Relaxed structures: I4/mcm Ta2Ni(211) on P42/mnm GeO2(100)

2 cells of Ta2Ni(211) on 6 of GeO2(100), with [11-3] along [010]; the film is strained by +4.1% and −4.9% in the plane and +1.3% along its normal. The learned potential PET-MAD placed the film on the substrate, for up to three pairs of terminations. DFT then relaxed up to 6 Å on each side of the interface, with the rest of the substrate held and the rest of the film rigid, and the same atoms of each slab alone.

The interface (48 Ge, 20 Ni, 96 O and 40 Ta atoms), relaxed in r2SCAN+rVV10:
204
Lattice="0 8.7991 0 -8.6258 -4.3996 0 0 0 44.8" pbc="T T F"
O -5.751 -2.797 7.239
O -5.751 1.603 7.239
O -2.876 1.603 7.239
O -0.001 1.603 7.239
O -2.876 6.002 7.239
O -0.001 6.002 7.239
Ge -7.189 -2.275 8.212
Ge -7.189 2.125 8.212
Ge -4.314 2.125 8.212
Ge -1.438 2.125 8.212
Ge -4.314 6.524 8.212
Ge -1.438 6.524 8.212
O -5.75 -1.196 8.982
O -2.875 -1.196 8.982
O -5.75 3.203 8.982
O -2.875 3.203 8.982
O 0 3.203 8.982
O 0 7.603 8.982
O -7.188 -3.476 9.596
O -7.188 0.923 9.596
O -4.313 0.923 9.596
O -1.438 0.923 9.596
O -4.313 5.323 9.596
O -1.438 5.323 9.596
Ge -5.75 0.002 10.41
Ge -2.875 0.002 10.41
Ge 0 0.002 10.41
Ge -5.75 4.402 10.41
Ge -2.875 4.402 10.41
Ge 0 4.402 10.41
O -7.188 -0.855 11.255
O -4.312 -0.855 11.255
O -7.188 3.545 11.255
O -4.312 3.545 11.255
O -1.437 3.545 11.255
O -1.437 7.944 11.255
O -5.751 1.345 11.762
O -2.875 1.345 11.762
O 0 1.345 11.762
O -5.751 5.744 11.762
O -2.875 5.744 11.762
O 0 5.744 11.762
Ge -7.188 -2.2 12.613
Ge -4.313 -2.2 12.613
Ge -7.188 2.2 12.613
Ge -4.313 2.2 12.613
Ge -1.438 2.2 12.613
Ge -1.438 6.599 12.613
O -5.751 -1.344 13.469
O -2.875 -1.344 13.469
O -5.751 3.055 13.469
O -2.875 3.055 13.469
O 0 3.055 13.469
O 0 7.455 13.469
O -7.188 -3.544 13.957
O -7.188 0.856 13.957
O -4.313 0.856 13.957
O -1.438 0.856 13.957
O -4.313 5.255 13.957
O -1.438 5.255 13.957
Ge -5.751 0 14.813
Ge -2.875 0 14.813
Ge 0 0 14.813
Ge -5.751 4.4 14.813
Ge -2.875 4.4 14.813
Ge 0 4.4 14.813
O -7.188 -0.856 15.669
O -4.313 -0.856 15.669
O -7.188 3.544 15.669
O -4.313 3.544 15.669
O -1.438 3.544 15.669
O -1.438 7.943 15.669
O -5.751 1.344 16.157
O -2.875 1.344 16.157
O 0 1.344 16.157
O -5.751 5.744 16.157
O -2.875 5.744 16.157
O 0 5.744 16.157
Ge -7.188 -2.2 17.013
Ge -4.313 -2.2 17.013
Ge -7.188 2.2 17.013
Ge -4.313 2.2 17.013
Ge -1.438 2.2 17.013
Ge -1.438 6.599 17.013
O -5.751 -1.344 17.868
O -2.875 -1.344 17.868
O -5.751 3.055 17.868
O -2.875 3.055 17.868
O 0 3.055 17.868
O 0 7.455 17.868
O -7.188 -3.544 18.357
O -7.188 0.856 18.357
O -4.313 0.856 18.357
O -1.438 0.856 18.357
O -4.313 5.255 18.357
O -1.438 5.255 18.357
Ge -5.751 0 19.212
Ge -2.875 0 19.212
Ge 0 0 19.212
Ge -5.751 4.4 19.212
Ge -2.875 4.4 19.212
Ge 0 4.4 19.212
O -7.183 -0.855 20.091
O -4.317 -0.861 20.086
O -1.435 3.544 20.074
O -7.189 3.558 20.065
O -4.314 3.554 20.064
O -1.442 7.945 20.074
O -2.881 1.343 20.544
O -5.742 1.369 20.523
O -0.011 5.748 20.531
O -8.613 -3.056 20.566
O -5.744 5.717 20.607
O -2.888 5.723 20.585
Ge -7.189 -2.206 21.443
Ge -7.187 2.228 21.371
Ge -4.318 2.211 21.386
Ge -1.438 2.194 21.399
Ge -4.314 6.589 21.435
Ge -1.436 6.588 21.402
O -5.74 -1.364 22.329
O -2.876 -1.364 22.287
O -0.006 3.048 22.315
O -5.743 3.073 22.272
O -2.886 3.051 22.254
O -0.005 7.44 22.259
O -7.173 0.892 22.643
O -1.442 0.875 22.732
O -4.318 0.875 22.764
O -1.452 5.246 22.782
O -7.192 -3.503 22.854
O -4.295 5.293 22.94
Ge -2.858 0.018 23.57
Ge -8.588 0.074 23.578
Ge -5.784 0.076 23.603
Ge -2.851 4.328 23.687
Ge -5.777 4.393 23.688
Ge -0.029 8.754 23.682
O -1.808 6.66 25.169
O -7.353 2.157 25.296
O -1.307 1.497 25.427
O -4.66 2.01 25.371
O -7.3 -1.74 25.518
Ta -7.268 0.314 25.989
Ta -2.896 2.592 26.103
Ta -1.851 -0.383 26.164
Ta -6.003 3.278 26.344
O -3.901 -1.262 26.407
Ta -1.575 5.255 26.42
Ta -5.738 -2.392 26.592
Ta -4.681 0.538 26.892
Ta -0.203 2.377 26.859
Ni -8.287 2.551 27.074
Ni -3.883 4.672 27.092
Ni -8.51 0.298 28.206
Ni -4.234 2.595 28.312
Ta -7.804 4.77 28.404
Ta -3.496 7.008 28.445
Ta -2.171 1.086 28.717
Ta -6.463 -1.104 28.862
Ta -6.583 1.913 28.889
Ta -2.239 4.076 28.947
Ta -5.239 4.825 29.242
Ta -0.944 6.981 29.198
Ni -4.523 0.444 29.445
Ni -0.211 2.613 29.468
Ni -0.556 0.482 30.625
Ni -4.851 -1.703 30.675
Ta -8.452 0.476 30.85
Ta -4.142 2.693 30.879
Ta -7.167 3.437 31.171
Ta -2.838 5.653 31.191
Ta -2.866 -0.174 31.315
Ta -7.202 -2.405 31.368
Ta -5.878 0.544 31.665
Ta -1.565 2.744 31.665
Ni -5.169 4.95 31.88
Ni -0.857 7.15 31.88
Ni -5.512 2.791 33.053
Ni -1.199 4.991 33.053
Ta -4.806 -1.595 33.305
Ta -0.493 0.605 33.305
Ta -7.787 -0.875 33.609
Ta -3.474 1.325 33.609
Ta -7.863 2.127 33.73
Ta -3.55 4.327 33.73
Ta -6.541 5.055 34.081
Ta -2.228 7.255 34.081
Ni -5.832 0.631 34.265
Ni -1.519 2.831 34.265
Ni -6.144 -1.482 35.606
Ni -1.831 0.717 35.606
Ta -5.464 2.883 35.624
Ta -1.151 5.083 35.624
Ta -8.479 -2.192 36.015
Ta -4.166 0.008 36.015
Ta -8.5 3.531 35.988
Ta -4.187 5.731 35.988
Ta -7.23 0.756 36.318
Ta -2.917 2.956 36.318
Ni -6.543 5.082 36.691
Ni -2.23 7.282 36.691
Ni -6.835 2.857 37.651
Ni -2.522 5.056 37.651

The strained slab of I4/mcm Ta2Ni(211) alone (20 Ni and 40 Ta atoms), relaxed in r2SCAN+rVV10:
60
Lattice="0 8.7991 0 -8.6258 -4.3996 0 0 0 25.6" pbc="T T F"
Ta -7.121 0.084 7.057
Ta -2.808 2.284 7.057
Ta -5.805 -2.583 7.44
Ta -1.492 -0.384 7.44
Ta -5.964 3.063 7.356
Ta -1.651 5.262 7.356
Ta -4.586 0.217 7.704
Ta -0.273 2.417 7.704
Ni -8.258 2.314 7.781
Ni -3.945 4.514 7.781
Ni -8.567 0.244 9.082
Ni -4.254 2.443 9.082
Ta -7.824 4.639 9.147
Ta -3.511 6.839 9.147
Ta -6.49 -1.2 9.63
Ta -2.177 0.999 9.63
Ta -6.593 1.777 9.769
Ta -2.28 3.977 9.77
Ta -5.286 4.695 10.05
Ta -0.973 6.894 10.05
Ni -4.525 0.313 10.305
Ni -0.212 2.513 10.305
Ni -4.873 -1.828 11.475
Ni -0.56 0.372 11.475
Ta -8.477 0.375 11.691
Ta -4.165 2.575 11.691
Ta -7.191 3.328 12.011
Ta -2.878 5.528 12.011
Ta -7.217 -2.521 12.185
Ta -2.904 -0.322 12.185
Ta -5.904 0.429 12.495
Ta -1.591 2.628 12.495
Ni -5.195 4.835 12.71
Ni -0.882 7.035 12.71
Ni -5.537 2.676 13.883
Ni -1.224 4.876 13.883
Ta -4.831 -1.71 14.135
Ta -0.518 0.489 14.135
Ta -7.813 -0.99 14.44
Ta -3.5 1.21 14.44
Ta -7.888 2.011 14.56
Ta -3.575 4.211 14.56
Ta -6.567 4.939 14.911
Ta -2.254 7.139 14.911
Ni -5.858 0.516 15.095
Ni -1.545 2.716 15.095
Ni -6.17 -1.598 16.436
Ni -1.857 0.602 16.436
Ta -5.49 2.768 16.454
Ta -1.177 4.967 16.454
Ta -8.505 -2.307 16.845
Ta -4.192 -0.107 16.845
Ta -8.525 3.415 16.818
Ta -4.213 5.615 16.818
Ta -7.255 0.641 17.149
Ta -2.942 2.841 17.149
Ni -6.569 4.967 17.521
Ni -2.256 7.167 17.521
Ni -6.86 2.741 18.482
Ni -2.547 4.941 18.482

The interface (48 Ge, 20 Ni, 96 O and 40 Ta atoms), relaxed in r2SCAN+rVV10:
204
Lattice="0 8.7991 0 -8.6258 -4.3996 0 0 0 43.2" pbc="T T F"
O -5.751 -2.797 6.955
O -5.751 1.603 6.955
O -2.876 1.603 6.955
O -0.001 1.603 6.955
O -2.876 6.002 6.955
O -0.001 6.002 6.955
Ge -7.189 -2.275 7.927
Ge -7.189 2.125 7.927
Ge -4.314 2.125 7.927
Ge -1.438 2.125 7.927
Ge -4.314 6.524 7.927
Ge -1.438 6.524 7.927
O -5.75 -1.196 8.697
O -2.875 -1.196 8.697
O -5.75 3.203 8.697
O -2.875 3.203 8.697
O 0 3.203 8.697
O 0 7.603 8.697
O -7.188 -3.476 9.312
O -7.188 0.923 9.312
O -4.313 0.923 9.312
O -1.438 0.923 9.312
O -4.313 5.323 9.312
O -1.438 5.323 9.312
Ge -5.75 0.002 10.126
Ge -2.875 0.002 10.126
Ge 0 0.002 10.126
Ge -5.75 4.402 10.126
Ge -2.875 4.402 10.126
Ge 0 4.402 10.126
O -7.188 -0.855 10.97
O -4.312 -0.855 10.97
O -7.188 3.545 10.97
O -4.312 3.545 10.97
O -1.437 3.545 10.97
O -1.437 7.944 10.97
O -5.751 1.345 11.477
O -2.875 1.345 11.477
O 0 1.345 11.477
O -5.751 5.744 11.477
O -2.875 5.744 11.477
O 0 5.744 11.477
Ge -7.188 -2.2 12.328
Ge -4.313 -2.2 12.328
Ge -7.188 2.2 12.328
Ge -4.313 2.2 12.328
Ge -1.438 2.2 12.328
Ge -1.438 6.599 12.328
O -5.751 -1.344 13.184
O -2.875 -1.344 13.184
O -5.751 3.055 13.184
O -2.875 3.055 13.184
O 0 3.055 13.184
O 0 7.455 13.184
O -7.188 -3.544 13.672
O -7.188 0.856 13.672
O -4.313 0.856 13.672
O -1.438 0.856 13.672
O -4.313 5.255 13.672
O -1.438 5.255 13.672
Ge -5.751 0 14.528
Ge -2.875 0 14.528
Ge 0 0 14.528
Ge -5.751 4.4 14.528
Ge -2.875 4.4 14.528
Ge 0 4.4 14.528
O -7.188 -0.856 15.384
O -4.313 -0.856 15.384
O -7.188 3.544 15.384
O -4.313 3.544 15.384
O -1.438 3.544 15.384
O -1.438 7.943 15.384
O -5.751 1.344 15.872
O -2.875 1.344 15.872
O 0 1.344 15.872
O -5.751 5.744 15.872
O -2.875 5.744 15.872
O 0 5.744 15.872
Ge -7.188 -2.2 16.728
Ge -4.313 -2.2 16.728
Ge -7.188 2.2 16.728
Ge -4.313 2.2 16.728
Ge -1.438 2.2 16.728
Ge -1.438 6.599 16.728
O -5.751 -1.344 17.584
O -2.875 -1.344 17.584
O -5.751 3.055 17.584
O -2.875 3.055 17.584
O 0 3.055 17.584
O 0 7.455 17.584
O -7.188 -3.544 18.072
O -7.188 0.856 18.072
O -4.313 0.856 18.072
O -1.438 0.856 18.072
O -4.313 5.255 18.072
O -1.438 5.255 18.072
Ge -5.751 0 18.928
Ge -2.875 0 18.928
Ge 0 0 18.928
Ge -5.751 4.4 18.928
Ge -2.875 4.4 18.928
Ge 0 4.4 18.928
O -7.194 -0.851 19.789
O -4.311 -0.847 19.776
O -4.301 3.546 19.806
O -1.437 3.548 19.812
O -7.186 3.559 19.783
O -1.44 7.959 19.787
O -5.745 5.738 20.248
O -0.004 5.776 20.22
O -2.854 1.334 20.321
O -0.013 1.342 20.286
O -5.739 1.355 20.254
O -2.882 5.763 20.25
Ge -7.19 -2.211 21.097
Ge -7.188 2.198 21.072
Ge -4.303 6.599 21.105
Ge -1.449 6.626 21.109
Ge -4.298 2.194 21.159
Ge -1.43 2.194 21.187
O -5.745 -1.37 21.93
O -2.904 -1.335 22.009
O -8.61 3.042 21.968
O -5.756 3.042 22.005
O -8.61 -1.37 22.05
O -2.853 3.018 22.095
O -7.162 -3.512 22.448
O -7.202 0.871 22.395
O -1.419 5.253 22.36
O -4.344 0.873 22.498
O -4.327 5.246 22.489
O -1.352 0.788 22.597
Ge -5.761 -0.011 23.202
Ge -8.622 0.081 23.299
Ge -8.516 4.33 23.328
Ge -5.784 4.394 23.328
Ge -2.83 4.521 23.373
Ge -2.819 -0.032 23.511
O -1.75 7.188 24.346
O -6.68 1.528 25.035
O -0.931 2.46 24.99
O -3.803 2.673 25.015
O -6.914 -2.326 25.097
O -4.472 -1.874 25.058
Ni -7.264 3.73 25.181
Ni -2.822 5.886 25.396
Ta -6.614 -0.437 25.696
Ta -2.455 1.47 25.889
Ta -0.955 4.232 25.942
Ta -5.374 5.444 26.111
Ta -0.958 7.547 26.072
Ta -5.334 2.292 26.242
Ta -8.324 -2.886 26.444
Ni -3.352 3.828 26.629
Ta -4.062 -0.71 26.653
Ni -7.785 1.55 26.765
Ni -7.989 -0.638 27.881
Ni -3.669 1.6 28.021
Ta -7.236 3.834 28.057
Ta -2.933 5.915 28.103
Ta -1.588 0.125 28.44
Ta -5.945 -2.081 28.464
Ta -6.016 0.902 28.643
Ta -1.697 3.123 28.561
Ta -4.716 3.849 28.943
Ta -0.374 6.021 28.916
Ni -8.284 -2.741 29.126
Ni -3.95 -0.551 29.182
Ni -8.617 3.921 30.323
Ni -4.308 6.115 30.345
Ta -7.911 -0.488 30.535
Ta -3.595 1.71 30.592
Ta -6.603 2.455 30.897
Ta -2.29 4.655 30.897
Ta -6.646 -3.35 31.033
Ta -2.333 -1.15 31.033
Ta -5.336 -0.434 31.357
Ta -1.024 1.766 31.357
Ni -4.639 3.981 31.558
Ni -0.327 6.181 31.558
Ni -4.977 1.822 32.751
Ni -0.664 4.022 32.751
Ta -8.572 4.031 32.991
Ta -4.259 6.231 32.991
Ta -7.253 -1.854 33.302
Ta -2.94 0.346 33.302
Ta -7.33 1.149 33.415
Ta -3.017 3.348 33.415
Ta -5.988 4.082 33.785
Ta -1.675 6.281 33.785
Ni -5.3 -0.346 33.939
Ni -0.987 1.854 33.939
Ni -5.585 -2.451 35.285
Ni -1.272 -0.252 35.285
Ta -4.962 1.873 35.313
Ta -0.649 4.073 35.313
Ta -7.921 2.574 35.618
Ta -3.608 4.774 35.618
Ta -7.937 -3.143 35.701
Ta -3.624 -0.943 35.701
Ta -6.728 -0.226 35.983
Ta -2.415 1.973 35.983
Ni -5.982 4.074 36.334
Ni -1.669 6.274 36.334

The strained slab of I4/mcm Ta2Ni(211) alone (20 Ni and 40 Ta atoms), relaxed in r2SCAN+rVV10:
60
Lattice="0 8.7991 0 -8.6258 -4.3996 0 0 0 24" pbc="T T F"
Ni -7.261 3.758 6.618
Ni -2.948 5.958 6.617
Ta -6.503 -0.704 6.946
Ta -2.19 1.496 6.947
Ta -5.305 2.246 7.196
Ta -0.992 4.445 7.196
Ta -5.341 5.33 7.248
Ta -1.028 7.529 7.249
Ta -8.274 -2.769 7.566
Ta -3.961 -0.57 7.566
Ni -7.663 1.534 7.622
Ni -3.35 3.734 7.622
Ni -7.949 -0.564 8.981
Ni -3.636 1.636 8.981
Ta -7.247 3.811 9.13
Ta -2.934 6.011 9.13
Ta -5.889 -2.035 9.513
Ta -1.577 0.165 9.513
Ta -5.996 0.976 9.641
Ta -1.683 3.176 9.641
Ta -4.681 3.864 9.949
Ta -0.368 6.064 9.949
Ni -8.249 -2.707 10.197
Ni -3.936 -0.507 10.197
Ni -8.592 3.941 11.381
Ni -4.279 6.141 11.381
Ta -7.894 -0.46 11.589
Ta -3.582 1.74 11.589
Ta -6.578 2.477 11.933
Ta -2.265 4.676 11.933
Ta -6.62 -3.328 12.068
Ta -2.308 -1.128 12.068
Ta -5.311 -0.412 12.392
Ta -0.998 1.788 12.392
Ni -4.614 4.003 12.593
Ni -0.301 6.203 12.593
Ni -4.952 1.844 13.786
Ni -0.639 4.044 13.786
Ta -8.546 4.053 14.027
Ta -4.234 6.252 14.027
Ta -7.228 -1.832 14.338
Ta -2.915 0.368 14.338
Ta -7.304 1.17 14.45
Ta -2.991 3.37 14.45
Ta -5.963 4.103 14.821
Ta -1.65 6.303 14.821
Ni -5.275 -0.324 14.975
Ni -0.962 1.876 14.975
Ni -5.56 -2.429 16.32
Ni -1.247 -0.23 16.32
Ta -4.936 1.895 16.349
Ta -0.623 4.095 16.349
Ta -7.912 -3.121 16.737
Ta -3.599 -0.921 16.737
Ta -7.896 2.596 16.653
Ta -3.583 4.796 16.653
Ta -6.702 -0.205 17.018
Ta -2.389 1.995 17.018
Ni -5.956 4.096 17.37
Ni -1.644 6.296 17.37
